Relaxed structures: Rb2NbO3F

The outermost plane of Rb on both faces of a (100) film of Rb2NbO3F was replaced by Na, K or Cs. The film has 35 atoms in its cell. They relaxed, at the in-plane lattice that an earlier step gave it.

A (100) film of Rb2NbO3F, about 10 Å thick, relaxed in PBEsol:
35
Lattice="14.4148 0 0 0 3.9872 0 0 0 20.9744" pbc="T T F"
Rb 6.958 1.994 6.29
F 10.075 1.994 6.286
O 13.891 1.994 6.326
O 11.937 0 6.393
Rb 3.044 1.994 6.436
O 4.919 0 6.566
Nb 12.137 1.994 6.626
Rb 0.111 0 8.337
F 2.795 0 8.417
Nb 5.182 0 8.437
O 7.027 0 8.403
Rb 9.792 0 8.417
O 4.946 1.994 8.506
O 12.055 1.994 8.49
O 4.938 0 10.487
O 12.072 0 10.487
Rb 2.949 1.994 10.487
Rb 7.125 1.994 10.487
F 10.088 1.994 10.487
Nb 12.278 1.994 10.487
O 14.073 1.994 10.487
Nb 5.182 0 12.538
O 4.946 1.994 12.468
O 12.055 1.994 12.484
Rb 0.111 0 12.637
F 2.795 0 12.557
O 7.027 0 12.571
Rb 9.792 0 12.557
Nb 12.137 1.994 14.348
O 4.919 0 14.408
Rb 3.044 1.994 14.539
O 11.937 0 14.581
O 13.891 1.994 14.648
Rb 6.958 1.994 14.684
F 10.075 1.994 14.688

A (100) film of Rb2NbO3F, about 10 Å thick, relaxed in r2SCAN:
35
Lattice="14.4148 0 0 0 3.9872 0 0 0 20.9744" pbc="T T F"
Rb 6.985 1.994 6.247
F 10.066 1.994 6.293
O 13.892 1.994 6.294
O 11.935 0 6.367
Rb 3.007 1.994 6.401
O 4.915 0 6.553
Nb 12.145 1.994 6.609
Rb 0.127 0 8.334
F 2.79 0 8.409
Nb 5.18 0 8.423
O 7.024 0 8.387
Rb 9.777 0 8.415
O 4.934 1.994 8.495
O 12.075 1.994 8.478
O 4.943 0 10.487
O 12.08 0 10.487
Rb 2.922 1.994 10.487
Rb 7.144 1.994 10.487
F 10.098 1.994 10.487
Nb 12.291 1.994 10.487
O 14.081 1.994 10.487
O 4.934 1.994 12.479
O 12.075 1.994 12.496
Rb 0.127 0 12.641
F 2.79 0 12.565
Nb 5.18 0 12.551
O 7.024 0 12.587
Rb 9.777 0 12.559
O 4.915 0 14.421
Nb 12.145 1.994 14.365
O 11.935 0 14.607
Rb 3.007 1.994 14.573
Rb 6.985 1.994 14.728
F 10.066 1.994 14.682
O 13.892 1.994 14.68

A (100) film of Rb2NbO3F, about 10 Å thick, with Na for the outermost Rb, relaxed in PBEsol:
35
Lattice="14.4148 0 0 0 3.9872 0 0 0 21.3945" pbc="T T F"
O 13.625 1.994 6.439
O 11.662 0 6.598
O 4.818 0 6.809
Na 3.724 1.994 6.789
F 9.747 1.994 6.824
Nb 11.909 1.994 6.846
Na 7.209 1.994 7.179
Rb 0.135 0 8.345
O 7.053 0 8.541
Nb 5.187 0 8.642
F 2.874 0 8.669
O 5.028 1.994 8.717
O 12.027 1.994 8.709
Rb 9.791 0 8.777
O 4.994 0 10.697
O 12.106 0 10.697
Rb 2.925 1.994 10.697
Rb 7.135 1.994 10.697
F 10.086 1.994 10.697
Nb 12.323 1.994 10.697
O 14.11 1.994 10.697
Rb 9.791 0 12.617
F 2.874 0 12.725
O 5.028 1.994 12.678
O 12.027 1.994 12.686
Nb 5.187 0 12.752
O 7.053 0 12.854
Rb 0.135 0 13.05
Na 7.209 1.994 14.216
Nb 11.909 1.994 14.548
O 4.818 0 14.586
Na 3.724 1.994 14.605
F 9.747 1.994 14.571
O 11.662 0 14.797
O 13.625 1.994 14.956

A (100) film of Rb2NbO3F, about 10 Å thick, with Na for the outermost Rb, relaxed in r2SCAN:
35
Lattice="14.4148 0 0 0 3.9872 0 0 0 21.3945" pbc="T T F"
O 13.608 1.994 6.394
O 11.644 0 6.582
O 4.819 0 6.799
Na 3.719 1.994 6.784
F 9.725 1.994 6.832
Nb 11.904 1.994 6.83
Na 7.222 1.994 7.155
Rb 0.146 0 8.331
O 7.053 0 8.523
Nb 5.19 0 8.631
F 2.866 0 8.652
O 5.02 1.994 8.704
O 12.05 1.994 8.697
Rb 9.782 0 8.785
O 5.002 0 10.697
O 12.123 0 10.697
Rb 2.895 1.994 10.697
Rb 7.165 1.994 10.697
F 10.104 1.994 10.697
Nb 12.345 1.994 10.697
O 14.129 1.994 10.697
Rb 9.782 0 12.609
F 2.866 0 12.742
O 5.02 1.994 12.69
O 12.05 1.994 12.697
Nb 5.19 0 12.763
O 7.053 0 12.872
Rb 0.146 0 13.064
Na 7.222 1.994 14.24
O 4.819 0 14.595
Na 3.719 1.994 14.611
F 9.725 1.994 14.562
Nb 11.904 1.994 14.564
O 11.644 0 14.813
O 13.608 1.994 15

A (100) film of Rb2NbO3F, about 10 Å thick, with K for the outermost Rb, relaxed in PBEsol:
35
Lattice="14.4148 0 0 0 3.9872 0 0 0 21.3945" pbc="T T F"
O 13.842 1.994 6.516
O 11.888 0 6.599
F 10.012 1.994 6.564
K 6.908 1.994 6.659
O 4.938 0 6.786
K 3.211 1.994 6.755
Nb 12.095 1.994 6.835
Rb 0.105 0 8.5
F 2.81 0 8.588
O 7.036 0 8.622
Rb 9.795 0 8.645
Nb 5.192 0 8.655
O 4.961 1.994 8.724
O 12.056 1.994 8.702
O 4.925 0 10.697
O 12.084 0 10.697
Rb 2.935 1.994 10.697
Rb 7.15 1.994 10.697
F 10.093 1.994 10.697
Nb 12.291 1.994 10.697
O 14.086 1.994 10.697
Nb 5.192 0 12.739
Rb 9.795 0 12.75
O 4.961 1.994 12.67
O 12.056 1.994 12.693
F 2.81 0 12.806
O 7.036 0 12.773
Rb 0.105 0 12.894
O 4.938 0 14.609
K 3.211 1.994 14.639
Nb 12.095 1.994 14.56
K 6.908 1.994 14.735
O 11.888 0 14.796
F 10.012 1.994 14.83
O 13.842 1.994 14.879

A (100) film of Rb2NbO3F, about 10 Å thick, with K for the outermost Rb, relaxed in r2SCAN:
35
Lattice="14.4148 0 0 0 3.9872 0 0 0 21.3945" pbc="T T F"
O 13.833 1.994 6.482
O 11.874 0 6.573
K 6.944 1.994 6.629
F 9.991 1.994 6.579
K 3.19 1.994 6.724
O 4.941 0 6.773
Nb 12.094 1.994 6.818
Rb 0.12 0 8.492
F 2.805 0 8.574
Nb 5.192 0 8.642
O 7.034 0 8.608
Rb 9.781 0 8.651
O 4.951 1.994 8.713
O 12.074 1.994 8.69
O 4.931 0 10.697
O 12.094 0 10.697
Rb 2.908 1.994 10.697
Rb 7.172 1.994 10.697
F 10.104 1.994 10.697
Nb 12.306 1.994 10.697
O 14.097 1.994 10.697
Rb 9.781 0 12.744
O 4.951 1.994 12.682
O 12.074 1.994 12.704
F 2.805 0 12.82
Nb 5.192 0 12.752
O 7.034 0 12.786
Rb 0.12 0 12.902
O 4.941 0 14.622
Nb 12.094 1.994 14.576
K 3.19 1.994 14.671
O 11.874 0 14.822
K 6.944 1.994 14.766
F 9.991 1.994 14.816
O 13.833 1.994 14.913

A (100) film of Rb2NbO3F, about 10 Å thick, with Cs for the outermost Rb, relaxed in PBEsol:
35
Lattice="14.4148 0 0 0 3.9872 0 0 0 21.3945" pbc="T T F"
Cs 7.003 1.994 6.307
F 10.145 1.994 6.392
Cs 2.903 1.994 6.481
O 13.917 1.994 6.528
O 11.972 0 6.632
O 4.901 0 6.768
Nb 12.165 1.994 6.838
Rb 0.116 0 8.567
Nb 5.17 0 8.644
O 7.016 0 8.605
Rb 9.792 0 8.617
F 2.799 0 8.663
O 4.933 1.994 8.706
O 12.053 1.994 8.703
O 4.948 0 10.697
O 12.063 0 10.697
Rb 2.95 1.994 10.697
Rb 7.11 1.994 10.697
F 10.079 1.994 10.697
Nb 12.273 1.994 10.697
O 14.067 1.994 10.697
F 2.799 0 12.732
O 4.933 1.994 12.688
O 12.053 1.994 12.692
Rb 0.116 0 12.828
Nb 5.17 0 12.751
O 7.016 0 12.79
Rb 9.792 0 12.777
O 4.901 0 14.626
Nb 12.165 1.994 14.557
O 11.972 0 14.762
Cs 2.903 1.994 14.914
O 13.917 1.994 14.866
F 10.145 1.994 15.003
Cs 7.003 1.994 15.088

A (100) film of Rb2NbO3F, about 10 Å thick, with Cs for the outermost Rb, relaxed in r2SCAN:
35
Lattice="14.4148 0 0 0 3.9872 0 0 0 21.3945" pbc="T T F"
Cs 7.027 1.994 6.243
Cs 2.867 1.994 6.429
F 10.133 1.994 6.404
O 13.914 1.994 6.489
O 11.966 0 6.605
O 4.898 0 6.755
Nb 12.17 1.994 6.821
Rb 0.135 0 8.562
Nb 5.169 0 8.631
O 7.013 0 8.591
Rb 9.774 0 8.613
F 2.793 0 8.653
O 4.923 1.994 8.697
O 12.077 1.994 8.691
O 4.954 0 10.697
O 12.074 0 10.697
Rb 2.925 1.994 10.697
Rb 7.131 1.994 10.697
F 10.092 1.994 10.697
Nb 12.288 1.994 10.697
O 14.078 1.994 10.697
F 2.793 0 12.741
O 4.923 1.994 12.698
O 12.077 1.994 12.704
Rb 0.135 0 12.832
Nb 5.169 0 12.763
O 7.013 0 12.803
Rb 9.774 0 12.781
O 4.898 0 14.639
Nb 12.17 1.994 14.573
O 11.966 0 14.79
O 13.914 1.994 14.906
Cs 2.867 1.994 14.966
F 10.133 1.994 14.991
Cs 7.027 1.994 15.151
